Relaxed structures: P4/mmm K2PtCl4(100) on I-42d CuInSe2(101)

4 cells of K2PtCl4(100) on 3 of CuInSe2(101), with [010] along [11-1]; the film is strained by +1.9% and −2.1% in the plane and +0.5% along its normal. The learned potential PET-MAD placed the film on the substrate, for up to three pairs of terminations. DFT then relaxed up to 6 Å on each side of the interface, with the rest of the substrate held and the rest of the film rigid, and the same atoms of each slab alone.

The interface (48 Cl, 30 Cu, 30 In, 24 K, 12 Pt and 60 Se atoms), relaxed in r2SCAN+rVV10:
204
Lattice="-2.893 6.4874 0 -14.4651 -6.4874 0 0 0 60.48" pbc="T T F"
Se -13.08 -0.687 6.907
Se -7.294 -0.687 6.907
Se -4.401 5.8 6.907
Se -15.65 -3.128 8.075
Se -9.864 -3.128 8.075
Se -6.971 3.359 8.075
In -14.028 1.174 8.283
In -8.242 1.174 8.283
In -2.456 1.174 8.283
In -11.549 -1.331 8.849
In -5.763 -1.331 8.849
In -2.87 5.156 8.849
Se -13.145 -5.708 9.81
Se -10.252 0.78 9.81
Se -4.466 0.78 9.81
Cu -14.609 -3.773 10.132
Cu -8.823 -3.773 10.132
Cu -5.93 2.715 10.132
Se -13.173 -1.92 10.844
Se -7.387 -1.92 10.844
Se -4.494 4.567 10.844
Cu -14.447 0.029 11.473
Cu -8.661 0.029 11.473
Cu -2.875 0.029 11.473
Se -13.031 1.921 12.001
Se -7.245 1.921 12.001
Se -1.458 1.921 12.001
In -11.572 -2.544 12.796
In -5.786 -2.544 12.796
In -2.893 3.944 12.796
Se -15.737 -0.599 13.443
Se -9.951 -0.599 13.443
Se -4.165 -0.599 13.443
In -14.465 -5.142 14.09
In -11.572 1.345 14.09
In -5.786 1.345 14.09
Se -13.019 -3.12 14.894
Se -7.233 -3.12 14.894
Se -4.34 3.368 14.894
Cu -14.465 -1.253 15.385
Cu -8.679 -1.253 15.385
Cu -2.893 -1.253 15.385
Se -13.193 0.691 16.032
Se -7.407 0.691 16.032
Se -1.621 0.691 16.032
Cu -11.572 -3.852 16.68
Cu -8.679 2.635 16.68
Cu -2.893 2.635 16.68
Se -15.912 -1.986 17.171
Se -10.126 -1.986 17.171
Se -7.233 4.502 17.171
In -14.465 -6.451 17.974
In -11.572 0.037 17.974
In -5.786 0.037 17.974
Se -12.844 -4.506 18.622
Se -9.951 1.981 18.622
Se -4.165 1.981 18.622
In -14.465 -2.562 19.269
In -8.679 -2.562 19.269
In -5.786 3.926 19.269
Se -13.019 -0.54 20.073
Se -7.233 -0.54 20.073
Se -1.447 -0.54 20.073
Cu -11.572 -5.16 20.564
Cu -8.679 1.327 20.564
Cu -2.893 1.327 20.564
Se -10.3 -3.216 21.211
Se -7.407 3.271 21.211
Se -1.621 3.271 21.211
Cu -11.572 -1.272 21.859
Cu -5.786 -1.272 21.859
Cu -2.893 5.216 21.859
Se -15.912 0.595 22.349
Se -10.126 0.595 22.349
Se -4.34 0.595 22.349
In -14.465 -3.87 23.153
In -8.679 -3.87 23.153
In -5.786 2.617 23.153
Se -12.844 -1.926 23.801
Se -7.058 -1.926 23.801
Se -4.165 4.561 23.801
In -14.465 0.018 24.448
In -8.679 0.018 24.448
In -2.893 0.018 24.448
Se -10.126 -4.447 25.252
Se -7.233 2.041 25.252
Se -1.447 2.041 25.252
Cu -11.572 -2.58 25.743
Cu -5.786 -2.58 25.743
Cu -2.893 3.907 25.743
Se -16.086 -0.636 26.39
Se -10.3 -0.636 26.39
Se -4.514 -0.636 26.39
Cu -14.448 -5.164 27.023
Cu -11.569 1.311 27.033
Cu -5.802 1.294 27.043
Se -12.99 -3.332 27.55
Se -4.34 3.149 27.492
Se -10.134 3.177 27.515
In -14.47 -1.336 28.313
In -5.799 5.138 28.324
In -8.717 -1.332 28.356
Se -12.933 0.695 28.929
Se -1.324 0.661 28.916
Se -7.138 0.688 28.952
In -3.018 2.55 29.675
In -8.824 2.594 29.709
In -11.7 -3.915 29.78
Se -16.022 -1.819 30.367
Se -10.279 -1.767 30.428
Se -4.459 -1.772 30.398
Cu -11.269 0.518 30.528
Cu -5.424 0.597 30.523
Cu -14.189 -5.959 30.595
Cu -14.575 -3.414 31.148
Cu -5.667 3.387 31.161
Cu -8.696 -3.135 31.297
Se -10.002 1.878 31.877
Se -4.122 1.919 31.897
Se -12.866 -4.643 31.965
K -14.353 -1.127 33.51
K -7.204 1.901 33.706
Cl -15.6 -3.575 34.795
Cl -16.95 -0.543 34.844
Cl -11.804 -1.885 34.874
Cl -13.12 1.175 34.896
Cl -5.946 4.28 34.969
Cl -8.382 -0.417 35.054
Cl -4.653 1.194 35.066
Cl -9.7 2.671 35.125
Pt -16.232 -2.064 36.445
K -12.942 -4.472 36.464
Pt -12.528 -0.396 36.503
K -2.067 0.362 36.558
Pt -5.31 2.773 36.621
K -9.349 -2.883 36.665
K -5.701 -1.302 36.694
Pt -9.001 1.119 36.687
Cl -15.527 -3.549 38.08
Cl -11.951 -1.934 38.137
Cl -16.838 -0.575 38.111
Cl -13.269 1.046 38.158
Cl -5.98 4.306 38.222
Cl -8.284 -0.388 38.294
Cl -4.661 1.283 38.271
Cl -9.629 2.641 38.313
K -14.383 -1.272 40.063
K -10.767 0.35 40.063
K -7.15 1.972 40.063
K -3.534 3.594 40.063
Cl -15.506 -3.577 41.936
Cl -11.89 -1.956 41.936
Cl -16.878 -0.585 41.936
Cl -8.273 -0.334 41.936
Cl -13.262 1.037 41.936
Cl -4.657 1.288 41.936
Cl -9.645 2.659 41.936
Cl -6.029 4.281 41.936
K -12.938 -4.516 43.569
K -9.322 -2.894 43.569
Pt -16.197 -2.084 43.567
K -5.706 -1.272 43.569
Pt -12.581 -0.462 43.567
K -2.09 0.35 43.569
Pt -8.964 1.16 43.567
Pt -5.348 2.782 43.567
Cl -15.507 -3.577 45.199
Cl -11.891 -1.955 45.199
Cl -16.875 -0.587 45.199
Cl -8.274 -0.334 45.199
Cl -13.259 1.035 45.199
Cl -4.658 1.288 45.199
Cl -9.643 2.657 45.199
Cl -6.027 4.279 45.199
K -14.383 -1.272 47.074
K -10.767 0.35 47.074
K -7.15 1.972 47.074
K -3.534 3.594 47.074
Cl -15.514 -3.583 48.9
Cl -11.912 -1.968 48.9
Cl -16.861 -0.568 48.9
Cl -8.281 -0.339 48.9
Cl -13.259 1.049 48.897
Cl -4.679 1.276 48.9
Cl -9.629 2.675 48.9
Cl -6.027 4.292 48.897
K -12.941 -4.51 50.527
K -9.328 -2.888 50.496
Pt -16.168 -2.066 50.534
K -5.708 -1.266 50.527
Pt -12.607 -0.467 50.532
K -2.096 0.356 50.496
Pt -8.936 1.178 50.534
Pt -5.374 2.777 50.532
Cl -15.476 -3.578 52.157
Cl -11.948 -1.991 52.157
Cl -16.829 -0.538 52.153
Cl -8.243 -0.335 52.157
Cl -13.303 1.042 52.155
Cl -4.715 1.252 52.157
Cl -9.597 2.705 52.153
Cl -6.07 4.285 52.155
K -10.771 0.358 53.595
K -3.539 3.601 53.595

The strained slab of P4/mmm K2PtCl4(100) alone (48 Cl, 24 K and 12 Pt atoms), relaxed in r2SCAN+rVV10:
84
Lattice="-2.893 6.4874 0 -14.4651 -6.4874 0 0 0 33.6" pbc="T T F"
K -14.378 -1.292 6.818
K -7.144 1.95 6.819
Cl -15.568 -3.648 8.2
Cl -11.833 -1.978 8.2
Cl -16.922 -0.605 8.202
Cl -8.333 -0.407 8.2
Cl -13.19 1.064 8.2
Cl -4.599 1.264 8.201
Cl -9.689 2.635 8.202
Cl -5.955 4.307 8.201
K -12.931 -4.534 9.845
K -9.314 -2.916 9.849
Pt -16.216 -2.116 9.816
K -5.697 -1.293 9.846
Pt -12.537 -0.469 9.815
Pt -8.983 1.125 9.816
Pt -5.304 2.774 9.816
K -2.081 0.328 9.851
Cl -15.517 -3.603 11.447
Cl -11.897 -1.982 11.448
Cl -8.283 -0.362 11.448
Cl -13.235 1.017 11.449
Cl -4.664 1.261 11.449
Cl -9.62 2.638 11.45
Cl -6.001 4.261 11.449
Cl -16.853 -0.603 11.45
K -14.372 -1.296 13.294
K -10.756 0.325 13.294
K -7.14 1.947 13.294
K -3.524 3.569 13.294
Cl -15.495 -3.602 15.167
Cl -11.879 -1.981 15.167
Cl -16.867 -0.61 15.167
Cl -8.263 -0.359 15.167
Cl -13.251 1.012 15.167
Cl -4.647 1.263 15.167
Cl -9.635 2.634 15.167
Cl -6.019 4.256 15.167
K -12.928 -4.54 16.8
K -9.311 -2.918 16.8
Pt -16.187 -2.108 16.798
K -5.695 -1.297 16.8
Pt -12.57 -0.487 16.798
K -2.079 0.325 16.8
Pt -8.954 1.135 16.798
Pt -5.338 2.757 16.798
Cl -15.496 -3.602 18.43
Cl -11.88 -1.98 18.43
Cl -16.865 -0.611 18.43
Cl -8.264 -0.358 18.43
Cl -13.249 1.01 18.43
Cl -4.647 1.263 18.43
Cl -9.632 2.632 18.43
Cl -6.016 4.254 18.43
K -14.372 -1.296 20.305
K -10.756 0.325 20.305
K -7.14 1.947 20.305
K -3.524 3.569 20.305
Cl -15.503 -3.608 22.131
Cl -11.901 -1.992 22.131
Cl -16.85 -0.593 22.131
Cl -8.271 -0.364 22.131
Cl -13.249 1.024 22.128
Cl -4.668 1.251 22.131
Cl -9.618 2.651 22.131
Cl -6.016 4.268 22.128
K -9.318 -2.913 23.727
K -2.085 0.331 23.727
K -12.93 -4.535 23.758
Pt -16.157 -2.09 23.765
K -5.698 -1.291 23.758
Pt -12.596 -0.492 23.763
Pt -8.925 1.153 23.765
Pt -5.364 2.752 23.763
Cl -15.465 -3.603 25.388
Cl -11.937 -2.016 25.388
Cl -16.819 -0.563 25.384
Cl -8.233 -0.359 25.388
Cl -13.292 1.017 25.386
Cl -4.705 1.228 25.388
Cl -9.586 2.68 25.384
Cl -6.059 4.261 25.386
K -10.761 0.333 26.826
K -3.528 3.577 26.826

The interface (48 Cl, 30 Cu, 30 In, 24 K, 12 Pt and 60 Se atoms), relaxed in r2SCAN+rVV10:
204
Lattice="-2.893 6.4874 0 -14.4651 -6.4874 0 0 0 60.48" pbc="T T F"
Se -12.857 -4.429 6.87
Se -9.964 2.059 6.87
Se -4.178 2.059 6.87
Cu -14.464 -5.808 7.643
Cu -11.571 0.68 7.643
Cu -5.785 0.68 7.643
Cu -14.17 -3.112 8.238
Cu -8.384 -3.112 8.238
Cu -5.491 3.376 8.238
Se -13.161 -0.758 8.417
Se -7.375 -0.758 8.417
Se -4.482 5.729 8.417
In -11.69 -5.101 9.061
In -8.797 1.387 9.061
In -3.011 1.387 9.061
Se -15.82 -3.203 9.876
Se -10.034 -3.203 9.876
Se -7.141 3.284 9.876
In -11.594 -1.179 10.465
In -5.808 -1.179 10.465
In -2.915 5.309 10.465
Se -13.01 -5.686 11.267
Se -10.117 0.802 11.267
Se -4.331 0.802 11.267
Cu -14.465 -3.834 11.76
Cu -8.679 -3.834 11.76
Cu -5.786 2.654 11.76
Se -13.193 -1.889 12.407
Se -7.407 -1.889 12.407
Se -4.514 4.598 12.407
Cu -14.465 0.055 13.054
Cu -8.679 0.055 13.054
Cu -2.893 0.055 13.054
Se -13.019 1.922 13.545
Se -7.233 1.922 13.545
Se -1.447 1.921 13.545
In -11.572 -2.544 14.349
In -5.786 -2.544 14.349
In -2.893 3.944 14.349
Se -15.737 -0.599 14.996
Se -9.951 -0.599 14.996
Se -4.165 -0.599 14.996
In -14.465 -5.142 15.644
In -11.572 1.345 15.644
In -5.786 1.345 15.644
Se -13.019 -3.12 16.447
Se -7.233 -3.12 16.447
Se -4.34 3.368 16.447
Cu -14.465 -1.253 16.938
Cu -8.679 -1.253 16.938
Cu -2.893 -1.253 16.938
Se -13.193 0.691 17.586
Se -7.407 0.691 17.586
Se -1.621 0.691 17.586
Cu -11.572 -3.852 18.233
Cu -8.679 2.635 18.233
Cu -2.893 2.635 18.233
Se -15.912 -1.986 18.724
Se -10.126 -1.986 18.724
Se -7.233 4.502 18.724
In -14.465 -6.451 19.528
In -11.572 0.037 19.528
In -5.786 0.037 19.528
Se -12.844 -4.506 20.175
Se -9.951 1.981 20.175
Se -4.165 1.981 20.175
In -14.465 -2.562 20.823
In -8.679 -2.562 20.823
In -5.786 3.926 20.823
Se -13.019 -0.54 21.626
Se -7.233 -0.54 21.626
Se -1.447 -0.54 21.626
Cu -11.572 -5.16 22.117
Cu -8.679 1.327 22.117
Cu -2.893 1.327 22.117
Se -10.3 -3.216 22.765
Se -7.407 3.271 22.765
Se -1.621 3.271 22.765
Cu -11.572 -1.272 23.412
Cu -5.786 -1.272 23.412
Cu -2.893 5.216 23.412
Se -15.912 0.595 23.903
Se -10.126 0.595 23.903
Se -4.34 0.595 23.903
In -14.465 -3.87 24.707
In -8.679 -3.87 24.707
In -5.786 2.617 24.707
Se -12.844 -1.926 25.354
Se -7.058 -1.926 25.354
Se -4.165 4.561 25.354
In -14.465 0.018 26.001
In -8.679 0.018 26.001
In -2.893 0.018 26.001
Se -10.145 -4.442 26.808
Se -1.443 2.036 26.812
Se -7.259 2.057 26.795
Cu -11.618 -2.589 27.339
Cu -5.817 -2.565 27.341
Cu -2.885 3.92 27.317
Se -10.332 -0.622 27.902
Se -4.527 -0.607 27.925
Se -16.043 -0.641 27.968
Cu -14.538 -5.261 28.644
Cu -5.892 1.27 28.628
Cu -11.735 1.215 28.679
Se -10.28 3.165 29.002
Se -4.488 3.229 28.987
Se -13.097 -3.34 29.089
In -8.748 -1.201 29.904
In -2.932 -1.15 29.943
In -14.421 -1.206 29.985
In -8.256 2.787 30.509
Se -7.007 0.574 30.627
In -2.589 2.865 30.641
In -11.105 -3.737 30.68
Se -1.257 0.687 30.655
Se -12.711 0.568 30.758
Se -10.158 -1.804 31.944
Se -7.185 4.533 31.94
Se -15.966 -1.786 31.952
K -14.446 -4.432 33.603
K -7.137 -1.051 33.67
Cl -11.797 -5.029 34.82
Cl -13.153 -2.001 34.829
Cl -1.188 -0.304 34.949
Cl -2.57 2.726 34.925
Cl -8.34 -3.427 35.018
Cl -9.683 -0.35 35.044
Cl -6.007 1.287 35.093
Cl -4.652 -1.764 35.161
Pt -12.532 -3.537 36.452
K -15.846 -1.14 36.489
Pt -9.016 -1.902 36.634
K -12.243 0.517 36.588
Pt -1.807 1.257 36.554
Pt -5.364 -0.233 36.729
K -8.639 2.172 36.722
K -5.008 3.759 36.713
Cl -11.95 -5.048 38.108
Cl -13.259 -2.082 38.101
Cl -1.047 -0.174 38.21
Cl -2.391 2.804 38.176
Cl -8.355 -3.413 38.259
Cl -4.712 -1.756 38.347
Cl -9.682 -0.405 38.273
Cl -6.071 1.271 38.344
K -14.419 -4.336 40.097
K -10.803 -2.714 40.097
K -7.187 -1.092 40.097
K -3.57 0.53 40.097
Cl -11.926 -5.02 41.97
Cl -8.31 -3.398 41.97
Cl -13.298 -2.028 41.97
Cl -4.693 -1.776 41.97
Cl -9.682 -0.406 41.97
Cl -1.077 -0.154 41.97
Cl -6.065 1.216 41.97
Cl -2.449 2.838 41.97
Pt -12.617 -3.526 43.601
Pt -9.001 -1.904 43.601
K -15.868 -1.092 43.603
Pt -5.385 -0.282 43.601
K -12.251 0.529 43.603
Pt -1.768 1.339 43.601
K -8.635 2.151 43.603
K -5.019 3.773 43.603
Cl -11.927 -5.02 45.232
Cl -8.31 -3.398 45.232
Cl -13.295 -2.029 45.233
Cl -4.694 -1.776 45.232
Cl -9.679 -0.407 45.233
Cl -1.078 -0.154 45.232
Cl -6.063 1.215 45.233
Cl -2.447 2.836 45.233
K -14.419 -4.336 47.108
K -10.803 -2.714 47.108
K -7.187 -1.092 47.108
K -3.57 0.53 47.108
Cl -11.948 -5.032 48.934
Cl -8.317 -3.404 48.934
Cl -13.295 -2.016 48.931
Cl -4.715 -1.788 48.934
Cl -9.665 -0.389 48.934
Cl -1.085 -0.16 48.934
Cl -6.063 1.228 48.931
Cl -2.432 2.855 48.934
K -12.258 0.535 50.529
K -5.025 3.779 50.529
Pt -12.643 -3.532 50.566
Pt -8.972 -1.886 50.568
K -15.87 -1.087 50.561
Pt -5.41 -0.288 50.566
Pt -1.739 1.357 50.568
K -8.637 2.157 50.561
Cl -11.984 -5.056 52.191
Cl -8.28 -3.399 52.19
Cl -13.339 -2.022 52.188
Cl -4.752 -1.812 52.191
Cl -9.633 -0.359 52.187
Cl -1.047 -0.155 52.19
Cl -6.106 1.221 52.188
Cl -2.4 2.885 52.187
K -10.808 -2.707 53.629
K -3.575 0.537 53.629
